Relaxed structures: Fm-3m Au(100) on I-42d MgSiAs2(100)

15 cells of Au(100) on 2 of MgSiAs2(100), with [035] along [010]; the film is strained by +1.7% and −2.4% in the plane and +0.4% along its normal. The learned potential PET-MAD placed the film on the substrate, for up to three pairs of terminations. DFT then relaxed up to 6 Å on each side of the interface, with the rest of the substrate held and the rest of the film rigid, and the same atoms of each slab alone.

The interface (As64Au90Mg32Si32), relaxed in r2SCAN+rVV10:
218
Lattice="-11.8016 0 0 -5.9008 -10.6697 0 0 0 50.4" pbc="T T F"
As -10.023 -3.092 7.681
As -4.122 -3.092 7.681
As -8.027 -1.505 7.934
As -2.126 -1.505 7.934
Si -11.822 -2.456 9.248
Si -5.922 -2.456 9.248
Si -15.15 -10.625 9.304
Si -9.249 -10.625 9.304
Mg -9.239 -4.81 9.441
Mg -3.338 -4.81 9.441
Mg -11.201 -8.868 9.622
Mg -5.3 -8.868 9.622
As -13.579 -9.343 10.593
As -7.679 -9.343 10.593
As -12.978 -4.078 10.59
As -7.077 -4.078 10.59
As -10.547 -1.243 10.813
As -4.646 -1.243 10.813
As -10.339 -6.702 10.878
As -4.439 -6.702 10.878
Si -14.719 -7.994 12.166
Si -8.818 -7.994 12.166
Si -11.809 -5.349 12.184
Si -5.909 -5.349 12.184
Mg -8.806 -2.692 12.169
Mg -2.905 -2.692 12.169
Mg -11.986 -10.506 12.335
Mg -6.085 -10.506 12.335
As -13.277 -6.669 13.458
As -7.376 -6.669 13.458
As -16.015 -9.336 13.671
As -10.114 -9.336 13.671
As -10.539 -4.001 13.671
As -4.638 -4.001 13.671
As -7.376 -1.334 13.883
As -1.475 -1.334 13.883
Mg -11.802 -8.002 15.146
Mg -5.901 -8.002 15.146
Mg -8.851 -5.335 15.146
Mg -2.95 -5.335 15.146
Si -11.802 -2.667 15.146
Si -5.901 -2.667 15.146
Si -8.851 0 15.146
Si -2.95 0 15.146
As -10.326 -1.334 16.408
As -4.426 -1.334 16.408
As -13.49 -9.336 16.621
As -7.589 -9.336 16.621
As -13.064 -4.001 16.621
As -7.163 -4.001 16.621
As -10.326 -6.669 16.834
As -4.426 -6.669 16.834
Si -14.752 -8.002 18.096
Si -8.851 -8.002 18.096
Si -11.802 -5.335 18.096
Si -5.901 -5.335 18.096
Mg -8.851 -2.667 18.096
Mg -2.95 -2.667 18.096
Mg -5.901 0 18.096
Mg 0 0 18.096
As -13.277 -6.669 19.359
As -7.376 -6.669 19.359
As -16.015 -9.336 19.572
As -10.114 -9.336 19.572
As -10.539 -4.001 19.572
As -4.638 -4.001 19.572
As -7.376 -1.334 19.784
As -1.475 -1.334 19.784
Mg -11.802 -8.002 21.047
Mg -5.901 -8.002 21.047
Mg -8.851 -5.335 21.047
Mg -2.95 -5.335 21.047
Si -11.802 -2.667 21.047
Si -5.901 -2.667 21.047
Si -8.851 0 21.047
Si -2.95 0 21.047
As -10.326 -1.334 22.309
As -4.426 -1.334 22.309
As -13.49 -9.336 22.522
As -7.589 -9.336 22.522
As -13.064 -4.001 22.522
As -7.163 -4.001 22.522
As -10.326 -6.669 22.735
As -4.426 -6.669 22.735
Si -14.752 -8.002 23.997
Si -8.851 -8.002 23.997
Si -11.802 -5.335 23.997
Si -5.901 -5.335 23.997
Mg -8.851 -2.667 23.997
Mg -2.95 -2.667 23.997
Mg -5.901 0 23.997
Mg 0 0 23.997
As -13.277 -6.669 25.259
As -7.376 -6.669 25.259
As -16.015 -9.336 25.472
As -10.114 -9.336 25.472
As -10.539 -4.001 25.472
As -4.638 -4.001 25.472
As -1.502 -1.293 25.62
As -7.397 -1.321 25.677
Si -11.793 -2.588 26.836
Mg -14.652 -5.213 26.937
Mg -8.694 -5.138 26.861
Si -5.888 -2.622 26.922
Mg -11.871 -8.075 26.954
Mg -5.939 -8.088 26.978
Si -8.877 -0.023 26.978
Si -2.973 -0.039 26.952
As -10.366 -1.379 28.235
As -10.374 -6.42 28.294
As -4.367 -1.456 28.264
As -13.417 -9.54 28.508
As -7.57 -9.524 28.502
As -4.317 -6.698 28.512
As -7.114 -3.866 28.464
As -13.055 -3.697 28.461
Si -8.993 -7.891 29.477
Si -5.747 -5.313 29.758
Si -11.569 -4.995 29.79
Si -14.758 -8.138 29.854
Mg -0.764 -1.134 29.88
Mg -3.428 -3.357 30.111
Mg -8.898 -2.711 30.09
Mg -5.986 -0.415 30.102
As -13.228 -6.431 30.724
As -16.525 -9.646 30.761
As -7.487 -6.557 30.768
As -10.527 -8.824 30.981
Au -10.932 -3.725 31.728
Au -5.36 -4.484 31.948
Au -1.723 -2.616 32.092
Au -7.202 -1.841 32.082
Au -8.262 -4.535 32.177
Au -4.45 -1.939 32.216
Au -9.826 -1.027 32.153
Au -6.039 -7.994 32.325
Au -14.536 -5.205 32.322
Au -14.924 -8.585 32.411
Au -9.216 -10.197 32.549
Au -11.533 -6.916 32.492
Au -0.65 -0.156 32.471
Au -12.433 -9.832 32.593
Au -8.826 -7.405 32.842
Au -8.996 -2.762 34.232
Au -4.234 -6.765 34.309
Au -12.536 -4.882 34.286
Au -11.68 -2.168 34.339
Au -6.938 -6.17 34.436
Au -6.275 -3.419 34.402
Au -14.153 -10.604 34.535
Au -16.763 -9.658 34.491
Au -13.371 -7.678 34.512
Au -9.841 -5.475 34.523
Au -3.552 -3.965 34.527
Au -2.595 -1.301 34.55
Au -5.42 -0.692 34.616
Au -7.692 -9.144 34.696
Au -10.614 -8.502 34.664
Au -14.313 -5.895 36.537
Au -8.018 -4.478 36.518
Au -10.752 -3.761 36.548
Au -13.467 -3.12 36.515
Au -7.255 -1.711 36.548
Au -9.972 -0.972 36.473
Au -9.55 -10.198 36.624
Au -12.36 -9.505 36.601
Au -15.088 -8.728 36.577
Au -6.001 -7.973 36.58
Au -8.787 -7.294 36.58
Au -11.582 -6.584 36.555
Au -5.261 -5.189 36.551
Au -4.454 -2.375 36.628
Au -0.847 -0.276 36.586
Au -14.097 -10.54 38.636
Au -16.851 -9.828 38.636
Au -7.803 -9.117 38.636
Au -10.557 -8.406 38.636
Au -13.31 -7.694 38.636
Au -4.262 -6.983 38.636
Au -7.016 -6.272 38.636
Au -9.77 -5.56 38.636
Au -12.524 -4.849 38.636
Au -3.476 -4.138 38.636
Au -6.229 -3.426 38.636
Au -8.983 -2.715 38.636
Au -11.737 -2.004 38.636
Au -2.689 -1.293 38.636
Au -5.443 -0.581 38.636
Au -9.579 -10.191 40.714
Au -12.332 -9.48 40.714
Au -15.086 -8.769 40.714
Au -6.038 -8.057 40.714
Au -8.792 -7.346 40.714
Au -11.546 -6.635 40.714
Au -14.299 -5.923 40.714
Au -5.252 -5.212 40.714
Au -8.005 -4.501 40.714
Au -10.759 -3.79 40.714
Au -1.711 -3.078 40.714
Au -4.465 -2.367 40.714
Au -7.218 -1.656 40.714
Au -9.972 -0.944 40.714
Au -0.924 -0.233 40.714
Au -14.1 -10.547 42.766
Au -16.854 -9.835 42.766
Au -7.806 -9.124 42.766
Au -10.56 -8.413 42.766
Au -13.313 -7.702 42.766
Au -4.266 -6.99 42.766
Au -7.019 -6.279 42.766
Au -9.773 -5.567 42.766
Au -12.527 -4.856 42.766
Au -3.479 -4.145 42.766
Au -6.233 -3.434 42.766
Au -8.986 -2.722 42.766
Au -11.74 -2.011 42.766
Au -2.692 -1.3 42.766
Au -5.446 -0.588 42.766

The strained slab of Fm-3m Au(100) alone (Au90), relaxed in r2SCAN+rVV10:
90
Lattice="-11.8016 0 0 -5.9008 -10.6697 0 0 0 24" pbc="T T F"
Au -9.577 -10.202 6.834
Au -12.331 -9.483 6.834
Au -15.084 -8.777 6.835
Au -6.034 -8.06 6.837
Au -8.788 -7.354 6.838
Au -11.539 -6.634 6.836
Au -14.294 -5.926 6.838
Au -5.245 -5.215 6.838
Au -7.998 -4.501 6.839
Au -10.752 -3.791 6.837
Au -1.705 -3.084 6.838
Au -4.46 -2.373 6.839
Au -7.214 -1.659 6.835
Au -9.969 -0.952 6.835
Au -0.921 -0.243 6.837
Au -14.108 -10.552 8.891
Au -16.863 -9.84 8.89
Au -7.814 -9.131 8.888
Au -10.568 -8.418 8.888
Au -13.319 -7.706 8.889
Au -4.271 -6.994 8.887
Au -7.025 -6.285 8.888
Au -9.778 -5.572 8.889
Au -12.531 -4.862 8.892
Au -3.483 -4.148 8.895
Au -6.237 -3.437 8.892
Au -8.992 -2.725 8.893
Au -11.746 -2.016 8.894
Au -2.698 -1.304 8.893
Au -5.452 -0.591 8.889
Au -9.59 -10.19 10.967
Au -12.344 -9.479 10.968
Au -15.096 -8.768 10.967
Au -6.046 -8.056 10.966
Au -8.799 -7.347 10.966
Au -11.552 -6.636 10.968
Au -14.307 -5.925 10.967
Au -5.259 -5.213 10.967
Au -8.011 -4.503 10.966
Au -10.765 -3.791 10.968
Au -1.718 -3.079 10.969
Au -4.473 -2.366 10.969
Au -7.226 -1.655 10.968
Au -9.981 -0.944 10.969
Au -0.934 -0.231 10.969
Au -14.116 -10.544 13.036
Au -16.87 -9.833 13.036
Au -7.822 -9.122 13.036
Au -10.576 -8.41 13.036
Au -13.329 -7.699 13.036
Au -4.282 -6.988 13.036
Au -7.035 -6.276 13.036
Au -9.789 -5.565 13.036
Au -12.543 -4.854 13.036
Au -3.495 -4.143 13.036
Au -6.249 -3.431 13.036
Au -9.002 -2.72 13.036
Au -11.756 -2.009 13.036
Au -2.708 -1.297 13.036
Au -5.462 -0.586 13.036
Au -9.598 -10.196 15.114
Au -12.352 -9.485 15.114
Au -15.105 -8.773 15.114
Au -6.057 -8.062 15.114
Au -8.811 -7.351 15.114
Au -11.565 -6.64 15.114
Au -14.319 -5.928 15.114
Au -5.271 -5.217 15.114
Au -8.024 -4.506 15.114
Au -10.778 -3.794 15.114
Au -1.73 -3.083 15.114
Au -4.484 -2.372 15.114
Au -7.238 -1.66 15.114
Au -9.991 -0.949 15.114
Au -0.943 -0.238 15.114
Au -14.119 -10.551 17.166
Au -16.873 -9.84 17.166
Au -7.825 -9.129 17.166
Au -10.579 -8.418 17.166
Au -13.333 -7.706 17.166
Au -4.285 -6.995 17.166
Au -7.038 -6.284 17.166
Au -9.792 -5.572 17.166
Au -12.546 -4.861 17.166
Au -3.498 -4.15 17.166
Au -6.252 -3.438 17.166
Au -9.005 -2.727 17.166
Au -11.759 -2.016 17.166
Au -2.711 -1.304 17.166
Au -5.465 -0.593 17.166

The interface (As64Au90Mg32Si32), relaxed in r2SCAN+rVV10:
218
Lattice="-11.8016 0 0 -5.9008 -10.6697 0 0 0 50.4" pbc="T T F"
Si -12.526 -4.29 7.603
Si -6.625 -4.29 7.603
As -15.646 -9.112 9.086
As -9.745 -9.112 9.086
As -12.595 -6.031 9.095
As -6.694 -6.031 9.095
Mg -11.393 -0.286 9.203
Mg -5.493 -0.286 9.203
As -10.845 -4.222 9.312
As -4.944 -4.222 9.312
As -7.612 -1.64 9.387
As -1.711 -1.64 9.387
Si -14.75 -10.617 10.639
Si -8.849 -10.617 10.639
Mg -11.616 -8.06 10.635
Mg -5.715 -8.06 10.635
Mg -14.696 -5.394 10.635
Mg -8.795 -5.394 10.635
Si -11.929 -2.713 10.825
Si -6.028 -2.713 10.825
As -10.355 -1.327 11.942
As -4.454 -1.327 11.942
As -13.451 -9.322 12.161
As -7.55 -9.322 12.161
As -13.145 -4.052 12.277
As -7.244 -4.052 12.277
As -10.311 -6.659 12.398
As -4.41 -6.659 12.398
Si -14.752 -8.002 13.672
Si -8.851 -8.002 13.672
Si -11.802 -5.335 13.672
Si -5.901 -5.335 13.672
Mg -8.851 -2.667 13.672
Mg -2.95 -2.667 13.672
Mg -5.901 0 13.672
Mg 0 0 13.672
As -13.277 -6.669 14.934
As -7.376 -6.669 14.934
As -16.015 -9.336 15.147
As -10.114 -9.336 15.147
As -10.539 -4.001 15.147
As -4.638 -4.001 15.147
As -7.376 -1.334 15.36
As -1.475 -1.334 15.36
Mg -11.802 -8.002 16.622
Mg -5.901 -8.002 16.622
Mg -8.851 -5.335 16.622
Mg -2.95 -5.335 16.622
Si -11.802 -2.667 16.622
Si -5.901 -2.667 16.622
Si -8.851 0 16.622
Si -2.95 0 16.622
As -10.326 -1.334 17.885
As -4.426 -1.334 17.885
As -13.49 -9.336 18.098
As -7.589 -9.336 18.098
As -13.064 -4.001 18.098
As -7.163 -4.001 18.098
As -10.326 -6.669 18.31
As -4.426 -6.669 18.31
Si -14.752 -8.002 19.573
Si -8.851 -8.002 19.573
Si -11.802 -5.335 19.573
Si -5.901 -5.335 19.573
Mg -8.851 -2.667 19.573
Mg -2.95 -2.667 19.573
Mg -5.901 0 19.573
Mg 0 0 19.573
As -13.277 -6.669 20.835
As -7.376 -6.669 20.835
As -16.015 -9.336 21.048
As -10.114 -9.336 21.048
As -10.539 -4.001 21.048
As -4.638 -4.001 21.048
As -7.376 -1.334 21.261
As -1.475 -1.334 21.261
Mg -11.802 -8.002 22.523
Mg -5.901 -8.002 22.523
Mg -8.851 -5.335 22.523
Mg -2.95 -5.335 22.523
Si -11.802 -2.667 22.523
Si -5.901 -2.667 22.523
Si -8.851 0 22.523
Si -2.95 0 22.523
As -10.326 -1.334 23.785
As -4.426 -1.334 23.785
As -13.49 -9.336 23.998
As -7.589 -9.336 23.998
As -13.064 -4.001 23.998
As -7.163 -4.001 23.998
As -10.326 -6.669 24.211
As -4.426 -6.669 24.211
Si -14.752 -8.002 25.473
Si -8.851 -8.002 25.473
Si -11.802 -5.335 25.473
Si -5.901 -5.335 25.473
Mg -8.851 -2.667 25.473
Mg -2.95 -2.667 25.473
Mg -5.901 0 25.473
Mg 0 0 25.473
As -7.331 -6.738 26.764
As -13.304 -6.636 26.773
As -10.559 -3.962 26.926
As -4.604 -3.999 26.925
As -16.004 -9.337 26.988
As -10.15 -9.251 26.978
As -7.374 -1.39 27.091
As -1.493 -1.343 27.106
Mg -8.835 -5.319 28.332
Si -3.029 -0.063 28.331
Si -5.915 -2.696 28.396
Si -11.829 -2.644 28.428
Si -8.848 -0.121 28.385
Mg -11.807 -7.882 28.537
Mg -2.964 -5.246 28.529
Mg -5.888 -8.093 28.583
As -4.824 -0.971 29.613
As -6.756 -4.428 29.719
As -10.472 -1.204 29.74
As -13.425 -9.518 29.859
As -7.662 -9.599 29.981
As -12.9 -4.056 29.952
As -10.405 -6.299 30.206
As -4.507 -6.522 30.323
Mg -8.598 -2.884 30.533
Mg -2.633 -2.064 30.566
Si -9.417 -8.294 30.846
Si -15.271 -8.523 30.904
Au -16.592 -9.934 32.334
Au -11.88 -6.008 32.315
Au -6.531 -4.161 32.253
Au -12.696 -3.13 32.35
Au -4.492 -1.083 32.271
Au -1.594 -0.155 32.27
Au -14.597 -6.554 32.392
Au -9.247 -5.009 32.394
Au -13.683 -9.498 32.52
Au -10.967 -8.979 32.509
Au -5.806 -6.946 32.467
Au -3.717 -3.824 32.501
Au -10.072 -2.119 32.517
Au -7.269 -1.509 32.529
Au -8.332 -7.798 32.857
Au -2.667 -1.903 34.372
Au -11.803 -1.112 34.439
Au -15.614 -8.287 34.533
Au -12.871 -7.608 34.471
Au -13.643 -4.819 34.467
Au -10.967 -3.998 34.493
Au -8.226 -3.33 34.499
Au -5.431 -2.661 34.51
Au -12.059 -10.508 34.609
Au -9.285 -9.837 34.612
Au -6.508 -9.009 34.552
Au -10.204 -6.791 34.64
Au -7.35 -6.016 34.649
Au -4.608 -5.468 34.587
Au -9.004 -0.45 34.589
Au -12.705 -2.949 36.533
Au -16.622 -10.082 36.606
Au -13.857 -9.347 36.59
Au -11.116 -8.656 36.589
Au -8.36 -7.941 36.579
Au -5.601 -7.231 36.608
Au -14.65 -6.524 36.6
Au -11.935 -5.782 36.603
Au -9.161 -5.046 36.621
Au -6.37 -4.329 36.629
Au -3.596 -3.67 36.561
Au -9.979 -2.239 36.578
Au -7.213 -1.558 36.597
Au -4.424 -0.891 36.6
Au -1.665 -0.149 36.603
Au -12.101 -10.426 38.639
Au -9.347 -9.715 38.639
Au -6.593 -9.003 38.639
Au -15.641 -8.292 38.639
Au -12.888 -7.581 38.639
Au -10.134 -6.869 38.639
Au -7.38 -6.158 38.639
Au -4.627 -5.447 38.639
Au -13.674 -4.735 38.639
Au -10.921 -4.024 38.639
Au -8.167 -3.313 38.639
Au -5.413 -2.602 38.639
Au -2.66 -1.89 38.639
Au -11.707 -1.179 38.639
Au -8.954 -0.468 38.639
Au -16.63 -10.063 40.717
Au -13.877 -9.352 40.717
Au -11.123 -8.64 40.717
Au -8.369 -7.929 40.717
Au -5.616 -7.218 40.717
Au -14.663 -6.506 40.717
Au -11.91 -5.795 40.717
Au -9.156 -5.084 40.717
Au -6.402 -4.372 40.717
Au -3.649 -3.661 40.717
Au -12.697 -2.95 40.717
Au -9.943 -2.238 40.717
Au -7.189 -1.527 40.717
Au -4.435 -0.816 40.717
Au -1.682 -0.104 40.717
Au -12.104 -10.419 42.769
Au -9.35 -9.707 42.769
Au -6.597 -8.996 42.769
Au -15.645 -8.285 42.769
Au -12.891 -7.574 42.769
Au -10.137 -6.862 42.769
Au -7.383 -6.151 42.769
Au -4.63 -5.44 42.769
Au -13.677 -4.728 42.769
Au -10.924 -4.017 42.769
Au -8.17 -3.306 42.769
Au -5.416 -2.594 42.769
Au -2.663 -1.883 42.769
Au -11.711 -1.172 42.769
Au -8.957 -0.46 42.769
